Relaxed structures: F-43m CuCl(110) on Pbca HfO2(010)

4 cells of CuCl(110) on 3 of HfO2(010), with [001] along [001]; the film is strained by +0.2% and −2.2% in the plane and +1.5% along its normal. The learned potential PET-MAD placed the film on the substrate, for up to three pairs of terminations. DFT then relaxed up to 6 Å on each side of the interface, with the rest of the substrate held and the rest of the film rigid, and the same atoms of each slab alone.

The interface (48 Cl, 48 Cu, 48 Hf and 96 O atoms), relaxed in r2SCAN+rVV10:
240
Lattice="0 5.2138 0 -15.1111 0 0 0 0 56" pbc="T T F"
O -13.054 3.417 7.026
O -8.017 3.417 7.026
O -2.98 3.417 7.026
O -10.538 4.408 7.029
O -5.501 4.408 7.029
O -0.464 4.408 7.029
Hf -11.42 2.945 8.034
Hf -6.383 2.945 8.034
Hf -1.346 2.945 8.034
Hf -13.939 4.876 8.033
Hf -8.902 4.876 8.033
Hf -3.865 4.876 8.033
O -12.625 1.197 8.841
O -7.588 1.197 8.841
O -2.551 1.197 8.841
O -10.107 1.41 8.842
O -5.07 1.41 8.842
O -0.033 1.41 8.842
O -15.073 3.901 9.455
O -12.554 3.921 9.454
O -10.036 3.901 9.455
O -7.517 3.921 9.454
O -4.999 3.901 9.455
O -2.48 3.921 9.454
Hf -11.321 0.232 10.29
Hf -6.284 0.232 10.29
Hf -1.247 0.232 10.29
Hf -13.84 2.375 10.29
Hf -8.803 2.375 10.29
Hf -3.766 2.375 10.29
O -14.477 0.657 11.232
O -9.44 0.657 11.232
O -4.403 0.657 11.232
O -11.959 1.951 11.234
O -6.922 1.951 11.234
O -1.885 1.951 11.234
O -14.456 3.249 12.048
O -9.419 3.249 12.048
O -4.382 3.249 12.048
O -11.938 4.573 12.048
O -6.901 4.573 12.048
O -1.864 4.573 12.048
Hf -11.304 2.79 12.989
Hf -6.267 2.79 12.989
Hf -1.23 2.79 12.989
Hf -13.823 5.031 12.989
Hf -8.786 5.031 12.989
Hf -3.749 5.031 12.989
O -10.086 1.242 13.903
O -5.049 1.242 13.903
O -0.012 1.242 13.903
O -12.605 1.365 13.903
O -7.568 1.365 13.903
O -2.531 1.365 13.903
O -12.58 3.849 14.372
O -7.543 3.849 14.372
O -2.506 3.849 14.372
O -15.099 3.972 14.372
O -10.062 3.972 14.372
O -5.025 3.972 14.372
Hf -11.362 0.183 15.286
Hf -6.325 0.183 15.286
Hf -1.288 0.183 15.286
Hf -13.881 2.424 15.286
Hf -8.844 2.424 15.286
Hf -3.807 2.424 15.286
O -13.255 0.645 16.22
O -8.218 0.645 16.22
O -3.181 0.645 16.22
O -10.736 1.962 16.22
O -5.699 1.962 16.22
O -0.662 1.962 16.22
O -13.255 3.252 17.039
O -8.218 3.252 17.039
O -3.181 3.252 17.039
O -10.736 4.569 17.039
O -5.699 4.569 17.039
O -0.662 4.569 17.039
Hf -11.362 2.79 17.973
Hf -6.325 2.79 17.973
Hf -1.288 2.79 17.973
Hf -13.881 5.031 17.973
Hf -8.844 5.031 17.973
Hf -3.807 5.031 17.973
O -12.58 1.242 18.887
O -7.543 1.242 18.887
O -2.506 1.242 18.887
O -15.099 1.365 18.887
O -10.062 1.365 18.887
O -5.025 1.365 18.887
O -10.086 3.849 19.356
O -5.049 3.849 19.356
O -0.012 3.849 19.356
O -12.605 3.972 19.356
O -7.568 3.972 19.356
O -2.531 3.972 19.356
Hf -11.304 0.183 20.27
Hf -6.267 0.183 20.27
Hf -1.23 0.183 20.27
Hf -13.823 2.424 20.27
Hf -8.786 2.424 20.27
Hf -3.749 2.424 20.27
O -14.451 0.645 21.198
O -9.409 0.645 21.218
O -4.371 0.64 21.193
O -11.939 1.961 21.203
O -6.894 1.96 21.208
O -1.856 1.964 21.222
O -14.483 3.267 22.018
O -9.412 3.257 22.028
O -4.374 3.254 22.023
O -11.932 4.554 22.003
O -6.908 4.559 22.021
O -1.867 4.572 22.032
Hf -11.278 2.788 22.948
Hf -13.826 5.015 22.948
Hf -3.754 5.019 22.939
Hf -6.303 2.807 22.969
Hf -1.231 2.836 22.975
Hf -8.788 4.997 22.994
O -15.071 1.315 23.841
O -12.548 1.305 23.832
O -10.043 1.251 23.845
O -5 1.288 23.817
O -7.517 1.295 23.879
O -2.489 1.341 23.856
O -12.614 3.803 24.273
O -5.057 4.015 24.32
O -7.568 3.797 24.393
O -10.089 3.942 24.424
O -2.531 3.88 24.428
O -0.005 4.043 24.401
Hf -11.395 0.2 25.224
Hf -13.84 2.372 25.224
Hf -3.864 2.402 25.16
Hf -6.329 0.239 25.293
Hf -1.278 0.327 25.28
Hf -8.847 2.286 25.348
O -13.084 0.825 26.193
O -5.528 1.843 26.163
O -0.397 1.836 26.231
O -7.948 0.782 26.311
O -2.915 1.085 26.303
O -10.496 1.56 26.281
Cl -12.366 3.671 27.303
Cl -4.981 4.276 27.436
Cl -8.621 3.485 27.595
Cl -1.134 4.243 27.644
Cu -5.916 2.087 28.032
Cu -13.218 0.802 28.098
Cu -3.005 1.347 28.118
Cu -0.277 2.099 28.154
Cu -11 2.177 28.196
Cu -8.542 0.574 28.252
Cu -4.837 0.192 29.446
Cu -1.187 0.255 29.616
Cl -10.346 0.824 29.713
Cl -6.857 1.282 29.806
Cl -14.256 1.362 29.923
Cl -3.047 1.491 30.216
Cu -10.509 2.485 31.242
Cl -4.949 4.013 31.423
Cl -12.278 3.947 31.481
Cl -1.075 3.965 31.465
Cl -8.722 3.902 31.552
Cu -6.849 2.732 31.684
Cu -14.183 3.185 32.228
Cu -3.05 3.366 32.48
Cl -14.324 1.281 33.446
Cl -10.546 1.281 33.446
Cl -6.768 1.281 33.446
Cl -2.99 1.281 33.446
Cu -12.435 5.172 33.446
Cu -8.657 5.172 33.446
Cu -4.879 5.172 33.446
Cu -1.101 5.172 33.446
Cu -14.324 2.565 35.357
Cu -10.546 2.565 35.357
Cu -6.768 2.565 35.357
Cu -2.99 2.565 35.357
Cl -12.435 3.888 35.357
Cl -8.657 3.888 35.357
Cl -4.879 3.888 35.357
Cl -1.101 3.888 35.357
Cl -14.324 1.281 37.269
Cl -10.546 1.281 37.269
Cl -6.768 1.281 37.269
Cl -2.99 1.281 37.269
Cu -12.435 5.172 37.269
Cu -8.657 5.172 37.269
Cu -4.879 5.172 37.269
Cu -1.101 5.172 37.269
Cu -14.324 2.565 39.18
Cu -10.546 2.565 39.18
Cu -6.768 2.565 39.18
Cu -2.99 2.565 39.18
Cl -12.435 3.888 39.18
Cl -8.657 3.888 39.18
Cl -4.879 3.888 39.18
Cl -1.101 3.888 39.18
Cl -14.324 1.281 41.092
Cl -10.546 1.281 41.092
Cl -6.768 1.281 41.092
Cl -2.99 1.281 41.092
Cu -12.435 5.172 41.092
Cu -8.657 5.172 41.092
Cu -4.879 5.172 41.092
Cu -1.101 5.172 41.092
Cu -14.324 2.565 43.003
Cu -10.546 2.565 43.003
Cu -6.768 2.565 43.003
Cu -2.99 2.565 43.003
Cl -12.435 3.888 43.003
Cl -8.657 3.888 43.003
Cl -4.879 3.888 43.003
Cl -1.101 3.888 43.003
Cl -14.325 1.067 44.724
Cl -10.547 1.067 44.724
Cl -6.769 1.067 44.724
Cl -2.991 1.067 44.724
Cu -12.437 5.079 45.292
Cu -8.659 5.079 45.292
Cu -4.882 5.079 45.292
Cu -1.104 5.079 45.292
Cl -12.433 3.392 46.76
Cl -8.656 3.392 46.76
Cl -4.878 3.392 46.76
Cl -1.1 3.392 46.76
Cu -14.317 1.743 46.871
Cu -10.539 1.743 46.871
Cu -6.762 1.743 46.871
Cu -2.984 1.743 46.871
Cu -12.427 0.178 47.859
Cu -8.65 0.178 47.859
Cu -4.872 0.178 47.859
Cu -1.094 0.178 47.859
Cl -14.318 0.908 48.927
Cl -10.54 0.908 48.927
Cl -6.763 0.908 48.927
Cl -2.985 0.908 48.927

The strained slab of F-43m CuCl(110) alone (48 Cl and 48 Cu atoms), relaxed in r2SCAN+rVV10:
96
Lattice="0 5.2138 0 -15.1111 0 0 0 0 34.56" pbc="T T F"
Cl -12.432 3.533 6.578
Cl -8.654 3.532 6.578
Cl -4.877 3.532 6.578
Cl -1.1 3.531 6.577
Cu -14.321 2.793 7.652
Cu -10.543 2.795 7.654
Cu -6.766 2.795 7.655
Cu -2.989 2.792 7.653
Cu -12.435 4.326 8.647
Cu -8.655 4.33 8.646
Cu -4.877 4.327 8.646
Cu -1.101 4.325 8.646
Cl -14.322 0.795 8.734
Cl -10.544 0.796 8.735
Cl -6.766 0.796 8.736
Cl -2.989 0.795 8.735
Cu -14.321 2.48 10.224
Cu -10.543 2.479 10.227
Cu -6.766 2.479 10.228
Cu -2.988 2.479 10.226
Cl -12.432 3.711 10.795
Cl -8.655 3.712 10.794
Cl -4.877 3.711 10.795
Cl -1.099 3.711 10.795
Cu -12.432 0.001 12.504
Cu -8.654 0.001 12.504
Cu -4.876 0.001 12.504
Cu -1.098 0.001 12.504
Cl -14.321 1.324 12.503
Cl -10.543 1.324 12.503
Cl -6.765 1.324 12.503
Cl -2.987 1.324 12.503
Cu -14.321 2.608 14.415
Cu -10.543 2.608 14.415
Cu -6.765 2.608 14.415
Cu -2.987 2.608 14.415
Cl -12.432 3.931 14.415
Cl -8.654 3.931 14.415
Cl -4.876 3.931 14.415
Cl -1.099 3.931 14.415
Cu -12.432 0.001 16.326
Cu -8.654 0.001 16.326
Cu -4.876 0.001 16.326
Cu -1.098 0.001 16.326
Cl -14.321 1.324 16.326
Cl -10.543 1.324 16.326
Cl -6.765 1.324 16.326
Cl -2.987 1.324 16.326
Cu -14.321 2.608 18.238
Cu -10.543 2.608 18.238
Cu -6.765 2.608 18.238
Cu -2.987 2.608 18.238
Cl -12.432 3.931 18.238
Cl -8.654 3.931 18.238
Cl -4.876 3.931 18.238
Cl -1.099 3.931 18.238
Cu -12.432 0.001 20.149
Cu -8.654 0.001 20.149
Cu -4.876 0.001 20.149
Cu -1.098 0.001 20.149
Cl -14.321 1.324 20.149
Cl -10.543 1.324 20.149
Cl -6.765 1.324 20.149
Cl -2.987 1.324 20.149
Cu -14.321 2.608 22.061
Cu -10.543 2.608 22.061
Cu -6.765 2.608 22.061
Cu -2.987 2.608 22.061
Cl -12.432 3.931 22.06
Cl -8.654 3.931 22.06
Cl -4.876 3.931 22.06
Cl -1.099 3.931 22.06
Cl -14.322 1.111 23.781
Cl -10.544 1.111 23.781
Cl -6.766 1.111 23.781
Cl -2.988 1.111 23.781
Cu -12.434 5.122 24.35
Cu -8.657 5.122 24.35
Cu -4.879 5.122 24.35
Cu -1.101 5.122 24.35
Cl -12.43 3.435 25.817
Cl -8.653 3.435 25.817
Cl -4.875 3.435 25.817
Cl -1.097 3.435 25.817
Cu -14.314 1.786 25.928
Cu -10.536 1.786 25.928
Cu -6.759 1.786 25.928
Cu -2.981 1.786 25.928
Cu -12.425 0.221 26.917
Cu -8.647 0.221 26.917
Cu -4.869 0.221 26.917
Cu -1.091 0.221 26.917
Cl -14.315 0.951 27.984
Cl -10.538 0.951 27.984
Cl -6.76 0.951 27.984
Cl -2.982 0.951 27.984
